Relaxed structures: F-43m BAs(110) on P212121 BeO2H2(001)

4 cells of BAs(110) on 3 of BeO2H2(001), with [001] along [010]; the film is strained by −1.7% and −4.5% in the plane and +1.5% along its normal. The learned potential PET-MAD placed the film on the substrate, for up to three pairs of terminations. DFT then relaxed up to 6 Å on each side of the interface, with the rest of the substrate held and the rest of the film rigid, and the same atoms of each slab alone.

The interface (56 As, 56 B, 30 Be, 60 H and 60 O atoms), relaxed in r2SCAN+rVV10:
262
Lattice="0 4.5644 0 -13.2957 0 0 0 0 56" pbc="T T F"
H -12.62 1.941 7.301
H -8.188 1.941 7.301
H -3.756 1.941 7.301
O -11.839 1.761 7.827
O -7.407 1.761 7.827
O -2.976 1.761 7.827
H -12.191 0.419 8.615
H -7.759 0.419 8.615
H -3.327 0.419 8.615
Be -11.405 2.905 8.704
Be -6.973 2.905 8.704
Be -2.541 2.905 8.704
O -12.308 4.099 9.063
O -7.876 4.099 9.063
O -3.444 4.099 9.063
O -10.155 2.715 9.613
O -5.723 2.715 9.613
O -1.291 2.715 9.613
H -9.883 1.787 9.738
H -5.451 1.787 9.738
H -1.019 1.787 9.738
Be -8.952 3.678 10.174
Be -4.52 3.678 10.174
Be -0.088 3.678 10.174
O -9.563 0.407 10.912
O -5.131 0.407 10.912
O -0.699 0.407 10.912
H -11.628 2.579 10.95
H -7.196 2.579 10.95
H -2.765 2.579 10.95
H -10.474 0.318 11.241
H -6.043 0.318 11.241
H -1.611 0.318 11.241
O -12.547 2.691 11.239
O -8.115 2.691 11.239
O -3.683 2.691 11.239
Be -13.139 1.354 11.943
Be -8.707 1.354 11.943
Be -4.276 1.354 11.943
H -12.104 4.073 12.335
H -7.672 4.073 12.335
H -3.24 4.073 12.335
O -11.9 0.455 12.486
O -7.468 0.455 12.486
O -3.037 0.455 12.486
O -9.684 1.827 13.162
O -5.252 1.827 13.162
O -0.821 1.827 13.162
H -9.888 2.773 13.313
H -5.456 2.773 13.313
H -1.024 2.773 13.313
Be -10.921 0.917 13.705
Be -6.489 0.917 13.705
Be -2.058 0.917 13.705
H -12.712 1.95 14.31
H -8.28 1.95 14.31
H -3.848 1.95 14.31
O -10.34 4.152 14.418
O -5.908 4.152 14.418
O -1.476 4.152 14.418
O -11.819 1.87 14.709
O -7.387 1.87 14.709
O -2.955 1.87 14.709
H -9.448 4.232 14.816
H -5.016 4.232 14.816
H -0.584 4.232 14.816
Be -11.238 3.199 15.421
Be -6.806 3.199 15.421
Be -2.374 3.199 15.421
H -12.271 0.491 15.813
H -7.84 0.491 15.813
H -3.408 0.491 15.813
O -12.475 4.11 15.965
O -8.043 4.11 15.965
O -3.611 4.11 15.965
O -10.259 2.737 16.64
O -5.827 2.737 16.64
O -1.395 2.737 16.64
H -10.055 1.791 16.792
H -5.624 1.791 16.792
H -1.192 1.791 16.792
Be -9.022 3.648 17.184
Be -4.59 3.648 17.184
Be -0.158 3.648 17.184
H -11.664 2.614 17.789
H -7.232 2.614 17.789
H -2.8 2.614 17.789
O -9.603 0.413 17.896
O -5.171 0.413 17.896
O -0.74 0.413 17.896
O -12.556 2.695 18.188
O -8.124 2.695 18.188
O -3.692 2.695 18.188
H -10.496 0.332 18.295
H -6.064 0.332 18.295
H -1.632 0.332 18.295
Be -13.137 1.366 18.9
Be -8.706 1.366 18.9
Be -4.274 1.366 18.9
H -12.104 4.073 19.292
H -7.672 4.073 19.292
H -3.24 4.073 19.292
O -11.9 0.455 19.444
O -7.468 0.455 19.444
O -3.037 0.455 19.444
O -9.684 1.827 20.119
O -5.252 1.827 20.119
O -0.821 1.827 20.119
H -9.872 2.777 20.237
H -5.41 2.776 20.259
H -0.998 2.77 20.268
Be -10.902 0.91 20.632
Be -6.499 0.947 20.654
Be -2.104 0.974 20.711
H -8.31 1.962 21.306
O -10.226 4.141 21.285
H -12.667 1.947 21.379
O -5.902 4.194 21.398
H -3.867 2.008 21.513
O -1.534 4.244 21.499
O -7.397 1.887 21.643
H -9.333 4.298 21.62
O -11.743 1.842 21.666
O -2.925 1.958 21.734
H -5.027 4.343 21.784
H -0.622 4.386 21.79
Be -11.005 3.118 22.316
Be -6.73 3.153 22.361
Be -2.272 3.198 22.533
H -11.981 0.456 22.829
H -7.855 0.45 22.914
O -12.135 4.068 22.971
O -7.882 4.068 23.151
O -9.869 2.48 23.283
O -5.628 2.559 23.359
O -0.945 2.625 23.363
O -3.495 3.987 23.445
H -3.264 0.36 23.505
H -10.162 1.681 23.74
H -5.853 1.708 23.76
H -1.236 1.958 24.003
Be -13.119 3.54 24.019
Be -8.934 3.403 24.189
Be -4.78 3.494 24.341
H -6.792 4.322 24.444
O -5.986 0.11 24.878
O -9.926 4.504 24.924
H -10.755 3.965 25.02
O -0.358 0 25.09
H -1.159 4.037 25.395
As -8.15 2.049 26.004
B -9.859 0.861 26.133
B -6.37 0.902 26.127
As -11.598 2.06 26.069
As -4.77 2.172 26.229
B -13.263 0.866 26.286
As -1.575 2.138 26.317
B -3.187 1.112 26.681
B -8.175 3.109 27.837
B -11.525 3.099 27.895
As -9.854 4.287 27.884
As -6.529 4.324 27.891
B -4.866 3.176 28.029
As -13.159 4.302 27.99
B -1.538 3.177 28.087
As -3.204 4.296 28.076
B -9.841 0.83 29.638
As -11.493 2.01 29.648
As -8.191 2.021 29.621
B -6.541 0.847 29.654
B -13.154 0.856 29.693
B -3.208 0.897 29.746
As -4.887 2.013 29.691
As -1.525 2.004 29.719
B -11.51 3.133 31.388
B -8.186 3.133 31.388
B -4.862 3.133 31.388
B -1.538 3.133 31.388
As -13.172 4.291 31.388
As -9.848 4.291 31.388
As -6.524 4.291 31.388
As -3.2 4.291 31.388
B -13.172 0.851 33.103
B -9.848 0.851 33.103
B -6.524 0.851 33.103
B -3.2 0.851 33.103
As -11.51 2.008 33.102
As -8.186 2.008 33.102
As -4.862 2.008 33.102
As -1.538 2.008 33.102
B -11.51 3.133 34.817
B -8.186 3.133 34.817
B -4.862 3.133 34.817
B -1.538 3.133 34.817
As -13.172 4.291 34.817
As -9.848 4.291 34.817
As -6.524 4.291 34.817
As -3.2 4.291 34.817
B -13.172 0.851 36.532
B -9.848 0.851 36.532
B -6.524 0.851 36.532
B -3.2 0.851 36.532
As -11.51 2.008 36.532
As -8.186 2.008 36.532
As -4.862 2.008 36.532
As -1.538 2.008 36.532
B -11.51 3.133 38.246
B -8.186 3.133 38.246
B -4.862 3.133 38.246
B -1.538 3.133 38.246
As -13.172 4.291 38.246
As -9.848 4.291 38.246
As -6.524 4.291 38.246
As -3.2 4.291 38.246
B -13.172 0.851 39.961
B -9.848 0.851 39.961
B -6.524 0.851 39.961
B -3.2 0.851 39.961
As -11.51 2.008 39.961
As -8.186 2.008 39.961
As -4.862 2.008 39.961
As -1.538 2.008 39.961
B -11.51 3.133 41.676
B -8.186 3.133 41.676
B -4.862 3.133 41.676
B -1.538 3.133 41.676
As -13.172 4.291 41.675
As -9.848 4.291 41.675
As -6.524 4.291 41.675
As -3.2 4.291 41.675
B -13.172 0.851 43.39
B -9.848 0.851 43.39
B -6.524 0.851 43.39
B -3.2 0.851 43.39
As -11.51 2.008 43.39
As -8.186 2.008 43.39
As -4.862 2.008 43.39
As -1.538 2.008 43.39
B -11.509 3.136 45.082
B -8.185 3.136 45.082
B -4.861 3.136 45.082
B -1.538 3.136 45.082
As -13.171 4.295 45.111
As -9.847 4.295 45.111
As -6.523 4.295 45.111
As -3.199 4.295 45.111
B -13.173 0.857 46.846
B -9.849 0.857 46.846
B -6.525 0.857 46.846
B -3.201 0.857 46.846
As -11.511 2.007 46.809
As -8.187 2.007 46.809
As -4.863 2.007 46.809
As -1.539 2.007 46.809
B -11.511 3.429 48.189
B -8.188 3.429 48.189
B -4.864 3.429 48.189
B -1.54 3.429 48.189
As -13.174 4.418 48.751
As -9.85 4.418 48.751
As -6.526 4.418 48.751
As -3.203 4.418 48.751

The strained slab of F-43m BAs(110) alone (56 As and 56 B atoms), relaxed in r2SCAN+rVV10:
112
Lattice="0 4.5644 0 -13.2957 0 0 0 0 35.84" pbc="T T F"
As -11.52 2.18 6.539
As -8.196 2.18 6.539
As -4.873 2.18 6.54
As -1.548 2.18 6.54
B -13.182 1.189 7.111
B -9.858 1.189 7.11
B -6.535 1.189 7.111
B -3.211 1.189 7.111
B -11.52 3.161 8.466
B -8.196 3.161 8.466
B -4.872 3.161 8.466
B -1.548 3.161 8.466
As -13.182 4.319 8.495
As -9.858 4.319 8.495
As -6.534 4.319 8.495
As -3.21 4.319 8.495
B -13.182 0.88 10.226
B -9.858 0.88 10.226
B -6.534 0.88 10.226
B -3.21 0.88 10.226
As -11.52 2.038 10.192
As -8.196 2.038 10.192
As -4.872 2.038 10.192
As -1.548 2.037 10.192
B -11.52 3.155 11.92
B -8.196 3.155 11.92
B -4.872 3.155 11.92
B -1.548 3.155 11.92
As -13.182 4.312 11.919
As -9.858 4.312 11.919
As -6.534 4.312 11.919
As -3.21 4.312 11.919
B -13.182 0.872 13.634
B -9.858 0.872 13.634
B -6.534 0.872 13.634
B -3.211 0.872 13.634
As -11.52 2.03 13.634
As -8.196 2.03 13.634
As -4.872 2.03 13.634
As -1.548 2.03 13.634
B -11.52 3.155 15.349
B -8.196 3.155 15.349
B -4.872 3.155 15.349
B -1.548 3.155 15.349
As -13.182 4.312 15.349
As -9.858 4.312 15.349
As -6.534 4.312 15.349
As -3.21 4.312 15.349
B -13.182 0.872 17.064
B -9.858 0.872 17.064
B -6.534 0.872 17.064
B -3.211 0.872 17.064
As -11.52 2.03 17.063
As -8.196 2.03 17.063
As -4.872 2.03 17.063
As -1.548 2.03 17.063
B -11.52 3.155 18.778
B -8.196 3.155 18.778
B -4.872 3.155 18.778
B -1.548 3.155 18.778
As -13.182 4.312 18.778
As -9.858 4.312 18.778
As -6.534 4.312 18.778
As -3.21 4.312 18.778
B -13.182 0.872 20.493
B -9.858 0.872 20.493
B -6.534 0.872 20.493
B -3.211 0.872 20.493
As -11.52 2.03 20.493
As -8.196 2.03 20.493
As -4.872 2.03 20.493
As -1.548 2.03 20.493
B -11.52 3.155 22.207
B -8.196 3.155 22.207
B -4.872 3.155 22.207
B -1.548 3.155 22.207
As -13.182 4.312 22.207
As -9.858 4.312 22.207
As -6.534 4.312 22.207
As -3.21 4.312 22.207
B -13.182 0.872 23.922
B -9.858 0.872 23.922
B -6.534 0.872 23.922
B -3.211 0.872 23.922
As -11.52 2.03 23.922
As -8.196 2.03 23.922
As -4.872 2.03 23.922
As -1.548 2.03 23.922
B -11.52 3.158 25.613
B -8.196 3.158 25.613
B -4.872 3.158 25.613
B -1.548 3.158 25.613
As -13.181 4.317 25.642
As -9.857 4.317 25.642
As -6.534 4.317 25.642
As -3.21 4.317 25.642
As -11.521 2.029 27.341
As -8.197 2.029 27.341
As -4.873 2.029 27.341
As -1.549 2.029 27.341
B -13.184 0.878 27.378
B -9.86 0.878 27.378
B -6.536 0.878 27.378
B -3.212 0.878 27.378
B -11.522 3.451 28.721
B -8.198 3.451 28.721
B -4.874 3.451 28.721
B -1.55 3.451 28.721
As -13.185 4.44 29.282
As -9.861 4.44 29.282
As -6.537 4.44 29.282
As -3.213 4.44 29.282

The interface (56 As, 56 B, 30 Be, 60 H and 60 O atoms), relaxed in r2SCAN+rVV10:
262
Lattice="0 4.5644 0 -13.2957 0 0 0 0 56" pbc="T T F"
H -9.642 2.675 7.381
H -5.21 2.675 7.381
H -0.778 2.675 7.381
O -9.426 1.785 7.669
O -4.994 1.785 7.669
O -0.562 1.785 7.669
Be -10.527 1.133 8.467
Be -6.095 1.133 8.467
Be -1.663 1.133 8.467
H -12.565 1.938 8.505
H -8.133 1.938 8.505
H -3.701 1.938 8.505
O -10.325 4.243 8.939
O -5.893 4.243 8.939
O -1.461 4.243 8.939
O -11.729 1.91 9.076
O -7.297 1.91 9.076
O -2.865 1.91 9.076
H -9.39 4.068 9.148
H -4.958 4.068 9.148
H -0.526 4.068 9.148
Be -11.227 3.239 9.853
Be -6.795 3.239 9.853
Be -2.363 3.239 9.853
H -12.311 0.481 10.243
H -7.879 0.481 10.243
H -3.447 0.481 10.243
O -12.472 4.101 10.408
O -8.04 4.101 10.408
O -3.608 4.101 10.408
O -10.262 2.744 11.079
O -5.831 2.744 11.079
O -1.399 2.744 11.079
H -10.063 1.801 11.226
H -5.631 1.801 11.226
H -1.199 1.801 11.226
Be -9.024 3.645 11.625
Be -4.592 3.645 11.625
Be -0.16 3.645 11.625
H -11.664 2.614 12.232
H -7.232 2.614 12.232
H -2.8 2.614 12.232
O -9.603 0.413 12.339
O -5.171 0.413 12.339
O -0.74 0.413 12.339
O -12.556 2.695 12.631
O -8.124 2.695 12.631
O -3.692 2.695 12.631
H -10.496 0.332 12.738
H -6.064 0.332 12.738
H -1.632 0.332 12.738
Be -13.137 1.366 13.343
Be -8.706 1.366 13.343
Be -4.274 1.366 13.343
H -12.104 4.073 13.735
H -7.672 4.073 13.735
H -3.24 4.073 13.735
O -11.9 0.455 13.887
O -7.468 0.455 13.887
O -3.037 0.455 13.887
O -9.684 1.827 14.562
O -5.252 1.827 14.562
O -0.821 1.827 14.562
H -9.888 2.773 14.713
H -5.456 2.773 14.713
H -1.024 2.773 14.713
Be -10.921 0.917 15.106
Be -6.489 0.917 15.106
Be -2.058 0.917 15.106
H -12.712 1.95 15.711
H -8.28 1.95 15.711
H -3.848 1.95 15.711
O -10.34 4.152 15.818
O -5.908 4.152 15.818
O -1.476 4.152 15.818
O -11.819 1.87 16.109
O -7.387 1.87 16.109
O -2.955 1.87 16.109
H -9.448 4.232 16.217
H -5.016 4.232 16.217
H -0.584 4.232 16.217
Be -11.238 3.199 16.822
Be -6.806 3.199 16.822
Be -2.374 3.199 16.822
H -12.271 0.491 17.214
H -7.84 0.491 17.214
H -3.408 0.491 17.214
O -12.475 4.11 17.365
O -8.043 4.11 17.365
O -3.611 4.11 17.365
O -10.259 2.737 18.041
O -5.827 2.737 18.041
O -1.395 2.737 18.041
H -10.055 1.791 18.192
H -5.624 1.791 18.192
H -1.192 1.791 18.192
Be -9.022 3.648 18.585
Be -4.59 3.648 18.585
Be -0.158 3.648 18.585
H -11.664 2.614 19.19
H -7.232 2.614 19.19
H -2.8 2.614 19.19
O -9.603 0.413 19.297
O -5.171 0.413 19.297
O -0.74 0.413 19.297
O -12.556 2.695 19.588
O -8.124 2.695 19.588
O -3.692 2.695 19.588
H -10.496 0.332 19.695
H -6.064 0.332 19.695
H -1.632 0.332 19.695
Be -13.146 1.373 20.31
Be -8.744 1.39 20.33
Be -4.281 1.374 20.268
H -3.272 4.069 20.708
H -7.677 4.13 20.797
O -3.089 0.449 20.869
O -11.928 0.496 20.95
O -7.488 0.514 20.91
H -12.077 4.102 20.872
O -5.301 1.974 21.375
H -5.375 2.936 21.445
O -0.911 1.841 21.476
O -9.77 1.877 21.479
H -1.055 2.791 21.606
Be -6.492 1.117 22.02
H -9.484 2.655 21.967
Be -2.15 0.982 22.07
Be -11.04 1.154 22.141
H -3.981 2.041 22.591
H -12.9 2.066 22.689
O -5.702 4.374 22.67
O -11.973 2.32 22.843
O -3.063 2.038 22.918
O -1.579 4.244 22.908
O -7.172 2.153 23.089
H -4.964 0.146 23.208
O -10.664 4.544 23.278
Be -6.518 3.438 23.619
H -0.9 4.507 23.563
Be -2.554 3.269 23.697
H -7.749 1.774 23.803
Be -11.748 3.524 23.761
H -10.23 0.426 24.028
O -3.371 4.037 24.808
O -12.869 4.055 24.793
H -2.957 0.358 24.965
O -6.634 4.075 25.001
H -6.027 0.313 25.148
H -12.475 0.374 25.102
As -8.325 1.986 26.029
As -1.609 2.048 25.971
As -11.587 1.963 26.12
As -5.003 1.979 26.081
B -13.198 3.227 26.109
B -3.335 3.199 26.125
B -6.652 3.189 26.234
B -9.942 2.99 26.519
B -1.637 0.988 27.792
As -13.283 4.371 27.828
As -3.306 4.371 27.828
B -11.611 0.942 27.932
B -8.293 0.955 27.88
B -4.968 0.964 27.864
As -9.95 4.375 27.93
As -6.631 4.361 27.899
As -1.644 2.087 29.549
As -11.624 2.099 29.595
As -8.285 2.091 29.583
As -4.958 2.093 29.573
B -9.95 3.227 29.629
B -6.627 3.246 29.599
B -13.286 3.255 29.566
B -3.296 3.259 29.562
B -11.614 0.972 31.293
B -8.29 0.972 31.293
B -4.966 0.972 31.293
B -1.643 0.972 31.293
As -13.276 4.379 31.293
As -9.952 4.379 31.293
As -6.628 4.379 31.293
As -3.304 4.379 31.293
As -11.614 2.097 33.007
As -8.29 2.097 33.007
As -4.966 2.097 33.007
As -1.642 2.097 33.007
B -13.276 3.254 33.007
B -9.952 3.254 33.007
B -6.628 3.254 33.007
B -3.304 3.254 33.007
B -11.614 0.972 34.722
B -8.29 0.972 34.722
B -4.966 0.972 34.722
B -1.643 0.972 34.722
As -13.276 4.379 34.722
As -9.952 4.379 34.722
As -6.628 4.379 34.722
As -3.304 4.379 34.722
As -11.614 2.097 36.436
As -8.29 2.097 36.436
As -4.966 2.097 36.436
As -1.642 2.097 36.436
B -13.276 3.254 36.437
B -9.952 3.254 36.437
B -6.628 3.254 36.437
B -3.304 3.254 36.437
B -11.614 0.972 38.151
B -8.29 0.972 38.151
B -4.966 0.972 38.151
B -1.643 0.972 38.151
As -13.276 4.379 38.151
As -9.952 4.379 38.151
As -6.628 4.379 38.151
As -3.304 4.379 38.151
As -11.614 2.097 39.866
As -8.29 2.097 39.866
As -4.966 2.097 39.866
As -1.642 2.097 39.866
B -13.276 3.254 39.866
B -9.952 3.254 39.866
B -6.628 3.254 39.866
B -3.304 3.254 39.866
B -11.614 0.972 41.58
B -8.29 0.972 41.58
B -4.966 0.972 41.58
B -1.643 0.972 41.58
As -13.276 4.379 41.58
As -9.952 4.379 41.58
As -6.628 4.379 41.58
As -3.304 4.379 41.58
As -11.614 2.097 43.295
As -8.29 2.097 43.295
As -4.966 2.097 43.295
As -1.642 2.097 43.295
B -13.276 3.254 43.295
B -9.952 3.254 43.295
B -6.628 3.254 43.295
B -3.304 3.254 43.295
B -11.614 0.969 44.986
B -8.29 0.969 44.986
B -4.966 0.969 44.986
B -1.642 0.969 44.986
As -13.275 4.374 45.015
As -9.952 4.374 45.015
As -6.628 4.374 45.015
As -3.304 4.374 45.015
As -11.615 2.098 46.714
As -8.291 2.098 46.714
As -4.967 2.098 46.714
As -1.643 2.098 46.714
B -13.278 3.248 46.751
B -9.954 3.248 46.751
B -6.63 3.248 46.751
B -3.306 3.248 46.751
B -11.616 0.676 48.094
B -8.292 0.676 48.094
B -4.968 0.676 48.094
B -1.644 0.676 48.094
As -13.279 4.251 48.655
As -9.955 4.251 48.655
As -6.631 4.251 48.655
As -3.307 4.251 48.655
